Relaxed structures: amorphous Hf70Si25La5 oxide

A learned potential made each cell by melting and quenching, and DFT then relaxed it at 0 K.

A cell of the glass, with its volume free (Hf23La2O65Si8), relaxed in r2SCAN+rVV10:
98
Lattice="10.8075 0 0 0 10.8075 0 0 0 10.8075" pbc="T T T"
Hf 4.774 7.18 0.123
O 5.659 3.513 0.251
O 8.244 4.047 0.306
O 10.493 0.19 0.7
O 6.304 8.567 0.688
O 3.564 8.913 0.727
Si 6.238 10.22 0.665
Si 9.737 3.672 0.86
O 2.221 3.925 0.964
Si 6.806 4.407 1.003
O 10.558 5.041 1.023
Si 1.938 9.052 0.975
O 7.805 10.566 0.963
O 6.378 5.985 1.128
O 3.388 6.307 1.156
La 3.885 2.108 1.321
O 0.927 7.921 1.532
O 9.007 7.487 1.728
O 5.323 0.108 1.808
Si 2.834 5.053 1.961
Hf 9.193 0.643 2.092
O 9.527 2.731 2.197
O 1.979 10.134 2.222
Hf 10.622 6.526 2.507
Hf 7.139 7.705 2.469
O 6.977 3.894 2.567
O 4.108 4.298 2.687
O 5.136 8.22 3.034
O 1.775 5.569 3.118
Hf 4.022 9.891 3.108
O 3.48 1.316 3.448
O 9.895 10.334 3.516
O 8.086 1.308 3.81
O 9.621 5.159 3.881
O 7.448 9.089 3.891
Hf 0.866 9.337 3.876
Hf 8.508 3.228 3.958
Hf 5.637 4.797 4.011
O 6.771 6.47 3.958
O 0.097 7.576 4.13
O 2.765 8.867 4.336
Si 3.537 2.142 4.872
O 2.506 3.416 4.939
O 4.882 10.112 4.871
O 5.019 2.917 4.979
O 4.354 5.982 4.955
Hf 2.479 5.327 5.119
Hf 5.752 8.213 5.123
O 7.181 4.084 5.157
Hf 8.304 10.477 5.204
Si 9.948 5.027 5.492
O 1.155 10.349 5.538
O 9.729 3.399 5.64
O 0.596 5.559 5.938
O 3.334 1.157 6.077
O 9.381 8.893 6.097
Hf 3.15 9.949 6.26
O 9.767 0.57 6.354
O 7.258 1.184 6.397
O 4.225 8.173 6.435
O 6.949 9.465 6.46
Hf 6.306 2.949 6.637
O 8.994 5.839 6.561
O 6.431 6.977 6.716
O 2.779 5.832 7.101
O 1.647 8.316 7.066
Hf 0.14 9.724 7.201
O 5.213 4.522 7.347
Hf 8.124 7.892 7.422
Hf 4.617 6.591 7.617
Hf 9.404 1.906 7.756
O 8.084 3.667 7.824
Hf 0.949 6.623 7.826
O 4.576 10.359 7.795
Si 8.802 5.114 8.102
Hf 6.574 0.044 8.153
O 1.997 10.6 8.163
O 5.582 2.085 8.317
O 10.191 7.954 8.33
O 0.436 2.328 8.499
O 10.364 4.913 8.555
O 10.234 10.669 8.843
O 8.056 1.156 8.933
O 8.042 6.298 8.851
O 7.68 9.172 8.897
Hf 4.797 3.736 9.158
O 4.187 8.039 9.169
O 2.914 3.413 9.279
Hf 3.514 10.018 9.436
O 4.978 5.736 9.537
O 1.614 6.062 9.572
Hf 0.845 0.834 9.859
Hf 1.185 4.154 9.858
O 5.565 10.678 10.079
O 1.414 9.448 10.306
La 9.515 8.92 10.414
O 2.798 0.856 10.553
O 10.686 2.741 10.766

A cell of the glass, with its volume free (Hf23La2O65Si8), relaxed in r2SCAN+rVV10:
98
Lattice="10.6777 0 0 0 10.6777 0 0 0 10.6777" pbc="T T T"
O 0.989 8.451 0.129
Si 2.552 8.856 0.051
O 5.048 10.309 0.086
O 7.139 7.097 0.244
O 2.605 10.398 0.583
O 4.306 1.855 0.684
O 7.75 1.72 0.92
O 3.28 7.76 1.039
Hf 6.211 8.882 0.999
O 9.854 4.439 1.074
O 6.128 4.644 1.123
O 10.02 6.952 1.146
Si 4.002 0.241 1.242
Hf 2.702 3.09 1.203
O 1.155 1.958 1.478
Hf 9.805 2.462 1.495
Si 6.687 6.095 1.459
Hf 10.255 9.035 1.563
Si 9.555 5.698 2.036
O 7.597 9.702 2.032
O 1.974 4.69 2.12
O 5.715 7.181 2.237
O 4.591 9.619 2.221
O 9.797 0.47 2.303
O 7.986 5.951 2.526
O 3.258 0.991 2.744
O 5.901 1.119 2.697
O 1.19 9.629 2.803
O 4.425 3.211 2.885
Hf 3.867 7.811 2.998
Hf 7.815 0.844 3.066
O 8.465 2.82 3.152
O 9.734 8.181 3.33
Hf 1.021 0.872 3.422
Si 4.615 1.639 3.449
O 10.202 5.526 3.531
O 0.165 2.655 3.638
O 3.898 5.795 3.647
O 1.935 7.331 3.569
Hf 1.618 5.349 4.03
Si 4.193 4.295 4.071
Hf 8.643 6.979 4.579
O 2.816 3.754 4.709
Hf 0.756 8.645 4.657
O 4.626 8.886 4.705
O 10.416 10.371 4.928
O 4.739 1.362 5.014
Hf 9.405 3.307 5.039
O 7.884 1.151 5.067
O 5.449 4.176 5.067
O 6.677 6.482 5.08
O 2.161 0.941 5.167
O 7.889 8.79 5.208
O 0.554 4.282 5.594
O 10.236 7.463 5.728
O 8.924 5.364 5.944
Hf 3.673 10.349 5.885
Si 5.753 5.491 6.019
O 1.98 6.275 5.977
O 2.164 9.007 6.109
O 10.417 1.979 6.168
Hf 6.141 8.284 6.195
Hf 1.765 2.614 6.305
Hf 8.829 10.365 6.279
O 4.634 6.564 6.423
La 6.244 2.13 6.931
O 8.409 3.185 6.944
Hf 0.199 5.92 6.897
O 6.574 10.188 6.986
O 6.29 4.684 7.284
O 4.492 8.891 7.267
O 3.093 3.713 7.387
O 4.145 0.778 7.515
Hf 2.99 7.393 7.482
O 7.142 7.228 7.696
O 9.329 9.047 7.666
O 8.708 0.842 8.034
Hf 8.143 4.959 8.024
O 1.305 1.867 8.079
Hf 10.117 2.355 8.249
O 10.453 4.352 8.212
O 1.123 7.075 8.253
Hf 5.12 10.199 8.734
Si 3.458 4.273 8.851
O 3.351 5.896 8.862
O 9.361 6.342 8.954
Hf 8.417 8.076 9.05
O 6.352 1.283 9.246
O 4.86 3.655 9.339
O 3.259 8.807 9.257
O 7.677 3.746 9.516
O 6.877 9.381 9.652
Hf 8.205 0.496 9.96
O 2.379 3.889 10.092
O 9.843 1.786 10.21
La 0.915 5.98 10.253
O 9.219 9.498 10.519
Hf 6.201 2.965 10.604

A cell of the glass, with its volume free (Hf23La2O65Si8), relaxed in r2SCAN+rVV10:
98
Lattice="10.7705 0 0 0 10.7705 0 0 0 10.7705" pbc="T T T"
O 0.798 9.94 0.025
Hf 4.485 7.419 0.097
Hf 5.365 10.532 0.062
O 9.898 7.45 0.159
Hf 1.542 0.903 0.446
O 3.712 5.276 0.381
Hf 7.708 7.93 0.352
O 1.187 5.598 0.48
O 6.358 6.295 0.648
O 7.107 0.995 0.805
O 5.839 8.717 1.042
O 8.965 4.578 1.097
O 6.13 3.742 1.198
O 8.882 9.554 1.174
O 1.025 2.769 1.279
Si 2.541 5.683 1.394
Hf 10.21 6.052 1.41
O 3.071 7.216 1.705
Hf 9.65 2.694 1.817
O 4.849 0.501 1.99
O 10.16 0.726 2.228
O 8.302 6.945 2.186
Hf 7.101 5.136 2.295
O 2.344 0.866 2.445
Hf 6.233 2.012 2.368
Si 9.855 9.935 2.439
O 2.246 4.914 2.741
O 0.452 9.05 2.759
O 7.937 3.097 2.863
Hf 1.967 2.942 3.029
O 4.166 3.001 3.021
Si 3.69 0.148 3.093
O 5.042 5.602 3.213
O 3.801 9.324 3.206
O 10.61 3.492 3.349
O 10.539 6.632 3.326
Hf 3.907 7.451 3.639
O 8.913 9.512 3.695
Si 0.673 7.873 3.874
O 6.537 0.858 3.973
Si 4.563 4.229 4.028
O 7.384 5.898 4.297
O 2.106 7.428 4.327
Hf 8.607 7.471 4.291
O 3.678 0.722 4.606
O 5.916 3.651 4.76
O 1.427 2.582 4.943
O 6.991 8.505 4.857
O 9.061 1.222 4.953
O 3.389 4.572 5.04
Hf 7.706 10.582 5.07
Hf 10.016 2.855 5.266
O 10.592 8.081 5.266
O 4.446 7.39 5.519
O 0.862 10.438 5.486
Hf 2.305 0.957 5.979
O 8.376 3.871 5.958
O 0.043 4.815 6.031
Hf 6.27 6.87 6.037
Si 6.78 3.742 6.15
Si 0.022 9.372 6.351
Hf 1.977 4.327 6.46
O 8.369 7.042 6.495
O 9.213 9.64 6.59
O 10.73 2.119 7.028
O 2.864 2.611 7.042
O 6.304 5.052 7
O 6.915 10.643 7.028
O 6.392 2.476 7.092
Hf 9.518 5.578 7.398
O 2.757 5.911 7.353
O 3.255 0.098 7.518
O 6.034 8.158 7.481
O 0.96 9.018 7.627
La 3.571 8.361 7.692
Si 6.788 1.178 7.986
Hf 7.896 8.768 8.023
O 10.533 6.827 8.382
O 1.122 4.25 8.52
O 9.056 4.193 8.734
O 8.179 1.388 8.781
Hf 3.506 1.742 8.795
Hf 10.512 2.779 8.835
O 5.549 1.078 9.07
O 3.992 3.688 9.157
O 4.674 6.409 9.152
O 9.477 9.532 9.195
Hf 2.669 5.363 9.273
O 7.785 7.171 9.288
O 1.525 1.774 9.392
Hf 0.429 8.35 9.538
La 6.122 4.633 9.643
O 2.318 7.418 9.69
O 4.326 9.124 9.823
O 7.106 9.706 9.827
Hf 8.708 0.207 10.397
O 3.488 0.772 10.632
O 9.923 1.839 10.631

A cell of the glass, with its volume free (Hf23La2O65Si8), relaxed in r2SCAN+rVV10:
98
Lattice="10.8201 0 0 0 10.8201 0 0 0 10.8201" pbc="T T T"
Hf 3.958 1.875 0.239
O 10.616 7.793 0.159
Hf 9.387 0.411 0.362
O 2.167 0.984 0.452
O 3.269 3.807 0.74
O 7.507 1.285 0.783
O 6.155 9.009 0.812
O 10.338 2.117 0.904
O 2.962 6.354 0.994
Hf 8.723 8.114 1.059
O 9.438 4.437 1.235
O 5.581 5.049 1.246
Hf 7.555 5.198 1.247
Hf 4.162 8.256 1.235
Hf 6.163 0.051 1.683
Si 2.638 4.894 1.73
Hf 0.977 7.171 1.7
O 2.139 8.767 1.683
O 4.121 10.257 1.696
O 1.032 4.958 1.761
O 8.384 9.984 1.894
O 5.053 1.774 1.967
O 10.736 10.607 2.117
O 7.445 7.014 2.233
Hf 1.935 0.115 2.291
O 9.991 7.434 2.545
Hf 10.712 3.21 2.603
O 1.494 2.059 2.874
O 4.64 7.477 3.03
O 7.324 4.524 3.176
O 3.243 4.9 3.234
O 9.295 1.975 3.441
La 5.21 3.557 3.359
Hf 9.334 0.021 3.549
O 7.129 0.15 3.726
O 1.428 6.911 3.784
O 10.129 4.766 3.899
Hf 6.569 6.855 4.024
O 2.16 10.414 4.232
O 4.719 10.488 4.413
Hf 3.345 6.638 4.492
Hf 10.253 6.712 4.49
O 9.922 8.899 4.736
O 6.627 8.638 4.835
Si 6.233 10.183 4.834
O 8.265 6.261 4.876
Hf 8.4 4.136 4.983
O 5.232 5.668 4.995
O 6.567 3.085 5.211
Si 3.352 10.034 5.226
O 10.234 0.37 5.495
O 3.441 8.423 5.522
O 9.938 3.119 5.823
Si 10.16 9.629 6.166
O 2.857 6.023 6.342
O 6.419 10.805 6.34
O 10.414 6.348 6.438
Si 10.082 1.723 6.531
O 3.764 3.623 6.737
O 3.476 10.762 6.673
Hf 5.768 3.869 6.872
O 7.71 4.657 6.893
O 8.74 9.651 6.978
O 8.55 1.429 7.06
O 0.456 9.208 7.204
Si 7.762 0.063 7.3
Si 2.736 4.714 7.325
O 1.149 4.438 7.384
O 0.441 1.468 7.554
Si 0.182 5.694 7.783
O 5.973 2.169 7.905
Hf 4.788 0.443 8.096
La 3.34 7.774 8.057
O 7.285 7.551 8.163
O 5.784 5.171 8.54
O 5.009 9.341 8.53
Hf 7.747 5.717 8.638
O 0.943 6.886 8.579
O 7.068 10.805 8.745
O 9.799 5.137 8.776
O 3.181 5.277 8.798
O 3.316 1.473 9.007
Hf 0.37 8.774 9.246
Hf 1.335 1.373 9.332
O 2.217 9.096 9.505
O 8.973 1.854 9.626
Hf 6.62 8.717 9.583
Hf 6.919 2.093 9.792
O 0.903 3.192 9.762
O 0.027 10.697 9.884
O 7.714 4.088 10.129
O 5.25 3.217 10.191
O 4.86 7.289 10.217
O 8.566 9.37 10.242
Hf 9.853 3.553 10.282
Hf 4.577 5.166 10.27
O 5.407 0.646 10.35
O 7.843 6.722 10.586
